Relaxed structures from a DFT study of acetylacetone (enol) adsorbed on β-Si3N4(0001) with 6.0 NH2 and 6.0 NH per nm²

They can include metastable forms and reference structures, such as a clean host or a free molecule. Learned potentials proposed many of the starting structures, and made any amorphous part.

A slab (C5H53N69O2Si45), relaxed in r2SCAN+rVV10 with the first 60 atoms held:
174
Lattice="13.1581 0 0 -6.5791 11.3953 0 0 0 30" pbc="T T F"
H 10.907 0.976 5
H 6.859 1.361 5
H 1.971 1.461 5
H 4.328 4.775 5
H 0.28 5.159 5
H 8.55 5.26 5
H -2.251 8.573 5
H 6.859 8.957 5
H 1.971 9.058 5
H 4.546 1.866 5.36
H -0.657 2.727 5.36
H 9.268 3.005 5.359
H -2.033 5.664 5.36
H 5.922 6.525 5.36
H 2.689 6.803 5.359
H 4.546 9.463 5.36
H -0.657 10.323 5.36
H -3.89 10.602 5.359
N 8.772 0 6.197
Si 10.487 0.212 6.197
Si 7.731 1.379 6.197
Si 1.52 2.207 6.197
N -0.203 2.392 6.197
N 4.609 2.426 6.197
N 8.752 2.779 6.197
N 2.193 3.798 6.197
Si 3.908 4.011 6.197
Si 1.152 5.177 6.197
Si 8.099 6.006 6.197
N -1.97 6.225 6.197
N 6.376 6.191 6.197
N 2.173 6.577 6.197
N -4.386 7.597 6.197
Si -2.672 7.809 6.197
Si 7.731 8.975 6.197
Si 1.52 9.804 6.197
N -0.203 9.989 6.197
N 4.609 10.023 6.197
N -4.406 10.375 6.197
N 4.386 0 7.649
N 10.985 1.02 7.649
N 1.97 1.372 7.649
N 6.782 1.406 7.649
Si 5.059 1.591 7.649
Si -1.152 2.42 7.649
Si 9.251 3.586 7.649
N -2.193 3.799 7.649
N 4.406 4.818 7.649
N 0.203 5.205 7.649
N 8.549 5.171 7.649
Si -1.52 5.389 7.649
Si 5.427 6.218 7.649
Si 2.672 7.384 7.649
N 4.386 7.597 7.649
N -2.173 8.617 7.649
N 1.97 8.969 7.649
N 6.782 9.003 7.649
Si 5.059 9.188 7.649
Si -1.152 10.017 7.649
Si -3.908 11.183 7.649
N 8.771 0 9.131
Si 10.492 0.2 9.099
Si 7.737 1.391 9.102
Si 1.507 2.209 9.101
N -0.218 2.392 9.094
N 4.618 2.414 9.095
N 8.76 2.793 9.095
N 2.193 3.799 9.128
Si 3.914 3.999 9.102
Si 1.159 5.189 9.103
Si 8.085 6.006 9.102
N -1.962 6.211 9.096
N 6.359 6.19 9.097
N 2.18 6.591 9.096
N -4.386 7.596 9.132
Si -2.665 7.797 9.102
Si 7.737 8.986 9.102
Si 1.506 9.804 9.102
N -0.219 9.988 9.095
N 4.616 10.009 9.095
N -4.399 10.388 9.094
N 10.987 1.004 10.549
N 4.387 0.001 10.648
N 1.956 1.375 10.552
N 6.794 1.421 10.556
Si 5.074 1.589 10.557
Si -1.161 2.407 10.556
Si 9.248 3.602 10.557
N 4.409 4.802 10.557
N 0.217 5.217 10.556
N 8.532 5.175 10.558
Si -1.501 5.386 10.558
Si 5.415 6.207 10.559
Si 2.663 7.397 10.56
N -2.17 8.601 10.556
N 1.952 8.974 10.558
N 6.793 9.015 10.557
Si 5.073 9.183 10.556
Si -1.164 10.005 10.556
Si -3.911 11.198 10.554
N -2.192 3.798 10.654
N 4.383 7.596 10.654
N -0.155 2.406 11.938
N 4.564 2.455 11.94
N 8.751 2.727 11.94
N 6.422 6.219 11.942
N -2.016 6.256 11.936
N 2.161 6.526 11.943
N -0.159 10.015 11.94
N 4.56 10.052 11.937
N -4.404 10.322 11.935
Si 10.471 0.229 12.008
Si 7.72 1.365 12.018
Si 1.542 2.203 12.017
Si 3.893 4.026 12.019
Si 1.138 5.157 12.027
Si 8.118 6.01 12.019
Si -2.683 7.827 12.02
Si 7.723 8.962 12.018
Si 1.535 9.806 12.019
N 8.769 0.002 12.182
N 2.19 3.795 12.175
N -4.387 7.599 12.187
H 4.138 1.823 12.619
H 9.513 2.673 12.615
H -0.496 3.08 12.623
H -2.413 5.624 12.628
H 2.914 6.483 12.629
H 6.079 6.89 12.629
H 4.148 9.421 12.623
H -3.653 10.287 12.623
H -0.5 10.693 12.621
N 10.914 1.141 13.406
N 6.722 1.293 13.428
N 2.12 1.382 13.424
N 4.325 4.93 13.428
N 0.143 5.074 13.427
N 8.674 5.172 13.435
N -2.244 8.726 13.43
N 6.724 8.917 13.435
N 2.096 8.98 13.434
H 11.899 1.326 13.539
H 8.336 4.225 13.547
H 6.091 9.702 13.524
H 1.792 0.438 13.577
H 6.044 2.031 13.56
H 5.304 5.127 13.579
H -0.513 5.811 13.632
H 1.779 8.029 13.564
H -1.265 8.929 13.57
H 0.502 4.611 14.249
H 10.485 0.823 14.263
H 7.215 1.08 14.283
H 2.025 1.94 14.262
H 3.869 4.623 14.276
H 8.546 5.707 14.284
H -2.687 8.415 14.282
H 7.266 8.815 14.284
H 1.993 9.519 14.283
H 10.843 3.955 15.063
H 0.393 1.108 15.712
O 0.041 2.585 15.66
H 4.851 9.643 15.795
O 0.178 0.123 15.911
C -1.132 2.555 16.11
C -1.948 3.81 16.086
H -1.322 4.668 16.332
C 12.122 0.148 16.414
C 11.446 1.335 16.576
C 4.976 10.206 16.725
H 10.353 3.76 16.756
H 10.442 1.328 16.976
H 4.015 10.284 17.228
H 5.673 9.642 17.348

A slab (C5H53N69O2Si45), relaxed in r2SCAN+rVV10 with the first 60 atoms held:
174
Lattice="13.1581 0 0 -6.5791 11.3953 0 0 0 30" pbc="T T F"
H 10.907 0.976 5
H 6.859 1.361 5
H 1.971 1.461 5
H 4.328 4.775 5
H 0.28 5.159 5
H 8.55 5.26 5
H -2.251 8.573 5
H 6.859 8.957 5
H 1.971 9.058 5
H 4.546 1.866 5.36
H -0.657 2.727 5.36
H 9.268 3.005 5.359
H -2.033 5.664 5.36
H 5.922 6.525 5.36
H 2.689 6.803 5.359
H 4.546 9.463 5.36
H -0.657 10.323 5.36
H -3.89 10.602 5.359
N 8.772 0 6.197
Si 10.487 0.212 6.197
Si 7.731 1.379 6.197
Si 1.52 2.207 6.197
N -0.203 2.392 6.197
N 4.609 2.426 6.197
N 8.752 2.779 6.197
N 2.193 3.798 6.197
Si 3.908 4.011 6.197
Si 1.152 5.177 6.197
Si 8.099 6.006 6.197
N -1.97 6.225 6.197
N 6.376 6.191 6.197
N 2.173 6.577 6.197
N -4.386 7.597 6.197
Si -2.672 7.809 6.197
Si 7.731 8.975 6.197
Si 1.52 9.804 6.197
N -0.203 9.989 6.197
N 4.609 10.023 6.197
N -4.406 10.375 6.197
N 4.386 0 7.649
N 10.985 1.02 7.649
N 1.97 1.372 7.649
N 6.782 1.406 7.649
Si 5.059 1.591 7.649
Si -1.152 2.42 7.649
Si 9.251 3.586 7.649
N -2.193 3.799 7.649
N 4.406 4.818 7.649
N 0.203 5.205 7.649
N 8.549 5.171 7.649
Si -1.52 5.389 7.649
Si 5.427 6.218 7.649
Si 2.672 7.384 7.649
N 4.386 7.597 7.649
N -2.173 8.617 7.649
N 1.97 8.969 7.649
N 6.782 9.003 7.649
Si 5.059 9.188 7.649
Si -1.152 10.017 7.649
Si -3.908 11.183 7.649
N 8.772 0 9.132
Si 10.493 0.2 9.102
Si 7.738 1.39 9.102
Si 1.506 2.207 9.102
N -0.219 2.392 9.095
N 4.617 2.413 9.095
N 8.76 2.792 9.095
N 2.193 3.798 9.131
Si 3.913 3.998 9.101
Si 1.159 5.189 9.102
Si 8.085 6.007 9.101
N -1.962 6.212 9.094
N 6.359 6.19 9.095
N 2.181 6.59 9.095
N -4.386 7.597 9.129
Si -2.666 7.798 9.102
Si 7.738 8.988 9.103
Si 1.506 9.804 9.102
N -0.219 9.989 9.095
N 4.617 10.01 9.095
N -4.399 10.389 9.095
N 4.386 0 10.65
N 10.988 1.004 10.556
N 1.953 1.376 10.557
N 6.794 1.419 10.557
Si 5.075 1.586 10.556
Si -1.164 2.41 10.556
Si 9.245 3.603 10.556
N -2.194 3.8 10.65
N 4.41 4.801 10.555
N 0.215 5.218 10.556
N 8.531 5.175 10.554
Si -1.505 5.388 10.557
Si 5.418 6.206 10.559
Si 2.668 7.399 10.556
N -2.169 8.6 10.556
N 1.953 8.972 10.557
N 6.795 9.017 10.556
Si 5.076 9.184 10.556
Si -1.164 10.004 10.557
Si -3.912 11.197 10.557
N 4.387 7.596 10.654
N -0.16 2.419 11.939
N 4.563 2.452 11.94
N 8.753 2.722 11.936
N 6.423 6.209 11.943
N -2.014 6.254 11.939
N 2.173 6.522 11.938
N -0.158 10.012 11.94
N 4.556 10.051 11.934
N -4.405 10.322 11.938
Si 10.473 0.229 12.018
Si 7.722 1.362 12.019
Si 1.535 2.207 12.02
Si 3.894 4.023 12.013
Si 1.142 5.16 12.019
Si 8.12 6.008 12.019
Si -2.683 7.826 12.02
Si 7.721 8.961 12.024
Si 1.537 9.804 12.019
N 2.191 3.797 12.183
N -4.387 7.598 12.179
N 2.19 11.394 12.187
H 4.143 1.82 12.62
H 9.508 2.682 12.62
H -0.498 3.098 12.62
H -2.437 5.62 12.616
H 2.929 6.476 12.62
H 6.091 6.896 12.62
H 4.145 9.419 12.619
H -3.65 10.278 12.622
H -0.503 10.682 12.625
N 10.914 1.127 13.431
N 6.724 1.297 13.431
N 2.097 1.377 13.429
N 4.332 4.924 13.427
N 0.142 5.089 13.427
N 8.7 5.172 13.411
N -2.251 8.727 13.43
N 6.713 8.898 13.419
N 2.098 8.968 13.43
H 6.054 9.654 13.539
H 1.788 0.424 13.56
H 11.896 1.331 13.556
H 6.058 2.043 13.568
H 8.381 4.226 13.556
H 5.316 5.096 13.582
H -0.533 5.827 13.565
H 1.767 8.021 13.555
H -1.273 8.919 13.586
H 10.502 0.775 14.284
H 7.217 1.07 14.282
H 2.018 1.91 14.284
H 3.881 4.586 14.267
H 0.627 4.861 14.283
H 8.724 5.703 14.27
H -2.715 8.43 14.277
H 7.166 8.664 14.294
H 2.007 9.504 14.283
H 4.639 7.547 14.751
H 8.441 3.202 15.824
C 4.739 7.494 15.84
H 5.35 4.838 16.207
H 3.917 6.888 16.22
C 6.072 6.898 16.165
H 4.683 8.509 16.23
C 6.21 5.484 16.302
O 7.073 7.655 16.277
H 6.812 2.896 16.476
C 7.452 4.937 16.517
H 8.141 6.664 16.546
C 7.722 3.479 16.6
O 8.514 5.703 16.647
H 8.183 3.242 17.561

A slab (C5H53N69O2Si45), relaxed in r2SCAN+rVV10 with the first 60 atoms held:
174
Lattice="13.1581 0 0 -6.5791 11.3953 0 0 0 30" pbc="T T F"
H 10.907 0.976 5
H 6.859 1.361 5
H 1.971 1.461 5
H 4.328 4.775 5
H 0.28 5.159 5
H 8.55 5.26 5
H -2.251 8.573 5
H 6.859 8.957 5
H 1.971 9.058 5
H 4.546 1.866 5.36
H -0.657 2.727 5.36
H 9.268 3.005 5.359
H -2.033 5.664 5.36
H 5.922 6.525 5.36
H 2.689 6.803 5.359
H 4.546 9.463 5.36
H -0.657 10.323 5.36
H -3.89 10.602 5.359
N 8.772 0 6.197
Si 10.487 0.212 6.197
Si 7.731 1.379 6.197
Si 1.52 2.207 6.197
N -0.203 2.392 6.197
N 4.609 2.426 6.197
N 8.752 2.779 6.197
N 2.193 3.798 6.197
Si 3.908 4.011 6.197
Si 1.152 5.177 6.197
Si 8.099 6.006 6.197
N -1.97 6.225 6.197
N 6.376 6.191 6.197
N 2.173 6.577 6.197
N -4.386 7.597 6.197
Si -2.672 7.809 6.197
Si 7.731 8.975 6.197
Si 1.52 9.804 6.197
N -0.203 9.989 6.197
N 4.609 10.023 6.197
N -4.406 10.375 6.197
N 4.386 0 7.649
N 10.985 1.02 7.649
N 1.97 1.372 7.649
N 6.782 1.406 7.649
Si 5.059 1.591 7.649
Si -1.152 2.42 7.649
Si 9.251 3.586 7.649
N -2.193 3.799 7.649
N 4.406 4.818 7.649
N 0.203 5.205 7.649
N 8.549 5.171 7.649
Si -1.52 5.389 7.649
Si 5.427 6.218 7.649
Si 2.672 7.384 7.649
N 4.386 7.597 7.649
N -2.173 8.617 7.649
N 1.97 8.969 7.649
N 6.782 9.003 7.649
Si 5.059 9.188 7.649
Si -1.152 10.017 7.649
Si -3.908 11.183 7.649
N 8.771 0 9.129
Si 10.492 0.201 9.101
Si 7.737 1.39 9.102
Si 1.507 2.208 9.102
N -0.218 2.393 9.094
N 4.617 2.412 9.097
N 8.759 2.792 9.095
N 2.193 3.798 9.132
Si 3.914 3.998 9.103
Si 1.159 5.189 9.102
Si 8.085 6.006 9.102
N -1.961 6.212 9.095
N 6.359 6.189 9.095
N 2.182 6.591 9.096
N -4.385 7.596 9.131
Si -2.664 7.797 9.102
Si 7.739 8.986 9.098
Si 1.506 9.805 9.103
N -0.219 9.988 9.096
N 4.617 10.01 9.094
N -4.397 10.389 9.095
N 6.795 9.013 10.549
N 10.989 1.006 10.552
N 1.955 1.376 10.557
N 6.795 1.418 10.557
Si 5.076 1.586 10.559
Si -1.164 2.41 10.554
Si 9.245 3.599 10.557
N -2.194 3.799 10.648
N 4.41 4.801 10.558
N 0.215 5.216 10.556
N 8.531 5.173 10.556
Si -1.504 5.385 10.556
Si 5.415 6.208 10.557
Si 2.665 7.402 10.558
N -2.169 8.599 10.558
N 1.953 8.975 10.556
Si 5.075 9.186 10.556
Si -1.159 10.003 10.56
Si -3.91 11.197 10.556
N 4.386 7.598 10.653
N -2.191 11.393 10.654
N -0.158 2.421 11.935
N 4.561 2.452 11.942
N 8.751 2.725 11.94
N 6.421 6.215 11.94
N -2.015 6.25 11.94
N 2.169 6.521 11.936
N -0.153 10.004 11.943
N 4.573 10.058 11.938
N -4.407 10.318 11.937
Si 10.48 0.234 12.018
Si 7.725 1.358 12.019
Si 1.535 2.207 12.019
Si 3.895 4.025 12.019
Si 1.142 5.159 12.02
Si 8.116 6.004 12.018
Si -2.682 7.822 12.019
Si 7.724 8.954 12.008
Si 1.544 9.803 12.027
N 2.192 3.796 12.187
N 8.772 7.593 12.182
N 2.197 11.394 12.175
H 4.152 1.82 12.629
H 9.51 2.672 12.619
H -0.504 3.089 12.623
H -2.432 5.616 12.621
H 2.915 6.493 12.628
H 6.086 6.902 12.615
H 4.16 9.426 12.623
H -3.655 10.278 12.624
H -0.493 10.678 12.629
N 10.903 1.144 13.425
N 6.726 1.281 13.428
N 2.074 1.365 13.435
N 4.342 4.926 13.435
N 0.144 5.089 13.43
N 8.677 5.174 13.428
N -2.246 8.721 13.434
N 6.712 8.881 13.407
N 2.114 8.982 13.427
H 1.712 0.425 13.529
H 5.331 5.107 13.547
H 6.06 9.642 13.541
H 11.884 1.332 13.575
H 6.067 2.03 13.578
H 8.377 4.219 13.56
H -0.522 5.836 13.569
H 1.802 8.046 13.632
H -1.264 8.922 13.564
H 2.333 9.525 14.249
H 10.471 0.778 14.264
H 7.22 1.04 14.276
H 1.899 1.887 14.285
H 3.943 4.547 14.284
H 0.634 4.86 14.282
H 8.614 5.708 14.283
H -2.661 8.361 14.283
H 7.202 8.665 14.263
H 4.292 7.404 15.062
O 4.323 10.132 15.662
H 5.437 11.165 15.722
H -4.19 10.734 15.823
O 12.978 0.065 15.926
C 4.23 7.797 16.084
C 4.922 9.123 16.111
H 3.173 7.922 16.32
C 6.971 10.388 16.428
C 6.269 9.216 16.582
C -4.746 10.55 16.748
H 4.688 7.075 16.759
H 6.766 8.344 16.982
H -4.343 9.666 17.238
H 1.978 0.028 17.387

A slab (C5H53N69O2Si45), relaxed in r2SCAN+rVV10 with the first 60 atoms held:
174
Lattice="13.1581 0 0 -6.5791 11.3953 0 0 0 30" pbc="T T F"
H 10.907 0.976 5
H 6.859 1.361 5
H 1.971 1.461 5
H 4.328 4.775 5
H 0.28 5.159 5
H 8.55 5.26 5
H -2.251 8.573 5
H 6.859 8.957 5
H 1.971 9.058 5
H 4.546 1.866 5.36
H -0.657 2.727 5.36
H 9.268 3.005 5.359
H -2.033 5.664 5.36
H 5.922 6.525 5.36
H 2.689 6.803 5.359
H 4.546 9.463 5.36
H -0.657 10.323 5.36
H -3.89 10.602 5.359
N 8.772 0 6.197
Si 10.487 0.212 6.197
Si 7.731 1.379 6.197
Si 1.52 2.207 6.197
N -0.203 2.392 6.197
N 4.609 2.426 6.197
N 8.752 2.779 6.197
N 2.193 3.798 6.197
Si 3.908 4.011 6.197
Si 1.152 5.177 6.197
Si 8.099 6.006 6.197
N -1.97 6.225 6.197
N 6.376 6.191 6.197
N 2.173 6.577 6.197
N -4.386 7.597 6.197
Si -2.672 7.809 6.197
Si 7.731 8.975 6.197
Si 1.52 9.804 6.197
N -0.203 9.989 6.197
N 4.609 10.023 6.197
N -4.406 10.375 6.197
N 4.386 0 7.649
N 10.985 1.02 7.649
N 1.97 1.372 7.649
N 6.782 1.406 7.649
Si 5.059 1.591 7.649
Si -1.152 2.42 7.649
Si 9.251 3.586 7.649
N -2.193 3.799 7.649
N 4.406 4.818 7.649
N 0.203 5.205 7.649
N 8.549 5.171 7.649
Si -1.52 5.389 7.649
Si 5.427 6.218 7.649
Si 2.672 7.384 7.649
N 4.386 7.597 7.649
N -2.173 8.617 7.649
N 1.97 8.969 7.649
N 6.782 9.003 7.649
Si 5.059 9.188 7.649
Si -1.152 10.017 7.649
Si -3.908 11.183 7.649
N 8.772 0 9.133
Si 10.493 0.201 9.103
Si 7.737 1.39 9.102
Si 1.505 2.207 9.103
N -0.22 2.391 9.096
N 4.617 2.413 9.095
N 8.759 2.792 9.095
N 2.192 3.798 9.131
Si 3.913 3.998 9.1
Si 1.158 5.189 9.104
Si 8.085 6.006 9.102
N -1.962 6.211 9.094
N 6.361 6.192 9.093
N 2.18 6.591 9.095
N -4.386 7.597 9.132
Si -2.665 7.797 9.102
Si 7.738 8.987 9.102
Si 1.506 9.805 9.102
N -0.219 9.989 9.095
N 4.617 10.01 9.095
N -4.399 10.389 9.095
N 4.386 -0.001 10.649
N 10.991 1.002 10.559
N 1.951 1.375 10.558
N 6.794 1.42 10.558
Si 5.073 1.587 10.556
Si -1.163 2.41 10.558
Si 9.246 3.602 10.556
N -2.194 3.799 10.647
N 4.413 4.801 10.552
N 0.216 5.22 10.559
N 8.529 5.174 10.556
Si -1.504 5.385 10.556
Si 5.416 6.208 10.553
Si 2.667 7.399 10.557
N 4.386 7.597 10.648
N -2.167 8.599 10.556
N 1.952 8.973 10.558
N 6.794 9.018 10.557
Si 5.074 9.184 10.556
Si -1.163 10.005 10.556
Si -3.913 11.199 10.556
N -0.159 2.427 11.94
N 4.556 2.45 11.938
N 8.755 2.723 11.939
N -2.025 6.249 11.935
N 6.424 6.227 11.934
N 2.178 6.521 11.938
N -0.158 10.019 11.938
N 4.559 10.048 11.939
N -4.399 10.316 11.936
Si 10.477 0.227 12.022
Si 7.724 1.362 12.018
Si 1.536 2.21 12.023
Si 3.894 4.027 12.012
Si 1.141 5.162 12.028
Si 8.117 6.008 12.018
Si -2.682 7.824 12.018
Si 7.723 8.959 12.018
Si 1.537 9.805 12.019
N 2.193 3.799 12.184
N -4.386 7.597 12.186
N 2.193 11.394 12.188
H 4.122 1.82 12.613
H 9.514 2.675 12.618
H -0.491 3.113 12.619
H -2.438 5.616 12.618
H 2.937 6.473 12.618
H 6.085 6.907 12.614
H 4.149 9.414 12.623
H -3.64 10.267 12.615
H -0.5 10.692 12.622
N 10.917 1.129 13.428
N 6.718 1.301 13.429
N 2.086 1.365 13.428
N 4.356 4.932 13.41
N 0.138 5.102 13.429
N 8.673 5.174 13.426
N -2.238 8.724 13.428
N 6.722 8.895 13.429
N 2.087 8.965 13.432
H 1.782 0.403 13.499
H 6.054 2.056 13.539
H 5.342 5.137 13.497
H -0.546 5.839 13.525
H 11.894 1.351 13.556
H 8.371 4.22 13.558
H 1.746 8.02 13.55
H -1.254 8.917 13.554
H 6.063 9.651 13.556
H 10.494 0.805 14.287
H 7.228 1.128 14.285
H 1.899 1.857 14.294
H 3.989 4.547 14.271
H 0.624 4.951 14.304
H 8.626 5.707 14.283
H -2.654 8.378 14.282
H 7.232 8.708 14.282
H 1.985 9.499 14.285
H 4.109 1.318 15.422
H 3.395 6.95 15.365
C 4.211 1.8 16.4
O 1.999 2.626 16.376
H 1.505 3.533 16.391
O 1.457 5.029 16.391
C 3.122 6.729 16.404
H 5.242 2.119 16.54
C 3.273 2.946 16.471
C 2.681 5.3 16.479
C 3.659 4.262 16.575
H 4.709 4.508 16.65
H 2.306 7.387 16.694
H 4.004 6.914 17.018
H 3.948 1.055 17.154

A slab (C5H53N69O2Si45), relaxed in r2SCAN+rVV10 with the first 60 atoms held:
174
Lattice="13.1581 0 0 -6.5791 11.3953 0 0 0 30" pbc="T T F"
H 10.907 0.976 5
H 6.859 1.361 5
H 1.971 1.461 5
H 4.328 4.775 5
H 0.28 5.159 5
H 8.55 5.26 5
H -2.251 8.573 5
H 6.859 8.957 5
H 1.971 9.058 5
H 4.546 1.866 5.36
H -0.657 2.727 5.36
H 9.268 3.005 5.359
H -2.033 5.664 5.36
H 5.922 6.525 5.36
H 2.689 6.803 5.359
H 4.546 9.463 5.36
H -0.657 10.323 5.36
H -3.89 10.602 5.359
N 8.772 0 6.197
Si 10.487 0.212 6.197
Si 7.731 1.379 6.197
Si 1.52 2.207 6.197
N -0.203 2.392 6.197
N 4.609 2.426 6.197
N 8.752 2.779 6.197
N 2.193 3.798 6.197
Si 3.908 4.011 6.197
Si 1.152 5.177 6.197
Si 8.099 6.006 6.197
N -1.97 6.225 6.197
N 6.376 6.191 6.197
N 2.173 6.577 6.197
N -4.386 7.597 6.197
Si -2.672 7.809 6.197
Si 7.731 8.975 6.197
Si 1.52 9.804 6.197
N -0.203 9.989 6.197
N 4.609 10.023 6.197
N -4.406 10.375 6.197
N 4.386 0 7.649
N 10.985 1.02 7.649
N 1.97 1.372 7.649
N 6.782 1.406 7.649
Si 5.059 1.591 7.649
Si -1.152 2.42 7.649
Si 9.251 3.586 7.649
N -2.193 3.799 7.649
N 4.406 4.818 7.649
N 0.203 5.205 7.649
N 8.549 5.171 7.649
Si -1.52 5.389 7.649
Si 5.427 6.218 7.649
Si 2.672 7.384 7.649
N 4.386 7.597 7.649
N -2.173 8.617 7.649
N 1.97 8.969 7.649
N 6.782 9.003 7.649
Si 5.059 9.188 7.649
Si -1.152 10.017 7.649
Si -3.908 11.183 7.649
Si 10.493 0.2 9.102
Si 7.739 1.39 9.101
Si 1.506 2.208 9.105
N -0.22 2.39 9.096
N 4.617 2.415 9.093
N 8.76 2.793 9.096
N 2.192 3.799 9.126
Si 3.912 4 9.102
Si 1.16 5.189 9.102
Si 8.082 6.004 9.104
N -1.96 6.213 9.096
N 6.359 6.19 9.095
N 2.179 6.591 9.095
N -4.385 7.595 9.126
Si -2.669 7.795 9.088
Si 7.736 8.985 9.103
Si 1.508 9.804 9.103
N -0.219 9.99 9.096
N 4.616 10.009 9.095
N -4.396 10.387 9.101
N 2.193 11.394 9.129
N -2.169 8.608 10.544
N 10.984 1.002 10.557
N 1.958 1.383 10.559
N 6.794 1.412 10.554
Si 5.076 1.594 10.556
Si -1.164 2.403 10.559
Si 9.242 3.604 10.56
N 4.407 4.804 10.553
N 0.216 5.218 10.556
N 8.531 5.177 10.557
Si -1.5 5.378 10.554
Si 5.416 6.205 10.559
Si 2.665 7.397 10.56
N 1.943 8.97 10.559
N 6.792 9 10.553
Si 5.075 9.181 10.557
Si -1.162 10.018 10.553
Si -3.916 11.203 10.562
N 4.385 0.006 10.654
N 10.964 3.797 10.653
N 4.383 7.595 10.652
N -0.158 2.403 11.94
N 4.572 2.462 11.937
N 8.745 2.726 11.938
N 6.418 6.198 11.943
N -2.009 6.254 11.94
N 2.164 6.526 11.943
Si -2.722 7.794 11.947
N 4.562 10.05 11.935
N -4.428 10.32 11.931
Si 10.473 0.225 12.022
Si 7.722 1.364 12.019
Si 1.536 2.208 12.029
Si 3.897 4.032 12.018
Si 1.14 5.158 12.024
Si 8.11 5.99 12.038
Si 7.703 8.957 12.031
Si 1.536 9.802 12.024
N -0.173 10.012 11.956
N 2.193 3.801 12.171
N 8.763 7.595 12.159
N 2.186 11.392 12.18
H 4.158 1.828 12.619
H 9.491 2.698 12.632
H -0.504 3.067 12.632
H -2.449 5.619 12.608
H 2.923 6.478 12.623
H 6.078 6.863 12.638
H 4.169 9.416 12.63
H -0.467 10.753 12.597
H -3.944 10.562 12.787
N 10.908 1.123 13.431
N 6.713 1.274 13.42
N 4.324 4.931 13.429
N 0.144 5.064 13.428
N 8.695 5.206 13.437
H -1.123 8.816 13.365
N 6.715 8.855 13.433
N 2.086 8.972 13.432
N 2.114 1.44 13.453
N -2.108 8.561 13.464
H 11.888 1.317 13.58
H 6.052 2.023 13.569
H 5.3 5.128 13.596
H -0.547 5.775 13.611
H 1.803 8.014 13.569
H 6.06 9.604 13.601
H 8.437 4.263 13.668
H 1.871 0.521 13.788
H -2.653 9.367 13.839
H 2.303 2.056 14.229
H 9.006 5.764 14.225
H 10.46 0.815 14.283
H 7.198 1.036 14.274
H 3.851 4.652 14.276
H 0.608 4.77 14.275
H -2.318 7.902 14.264
H 7.219 8.611 14.278
H 2.049 9.503 14.29
O -3.74 10.147 14.878
O -3.147 7.122 15.414
H -5.96 11.366 15.761
C -4.401 9.91 15.924
C -3.948 7.424 16.34
C -5.187 11.082 16.483
H 2.06 0.543 16.589
C -4.525 8.683 16.61
H 8.375 5.486 16.657
C 8.824 6.281 17.257
H -5.662 10.87 17.439
H 7.99 8.711 17.48
H 9.731 5.867 17.703
H 8.131 6.57 18.044
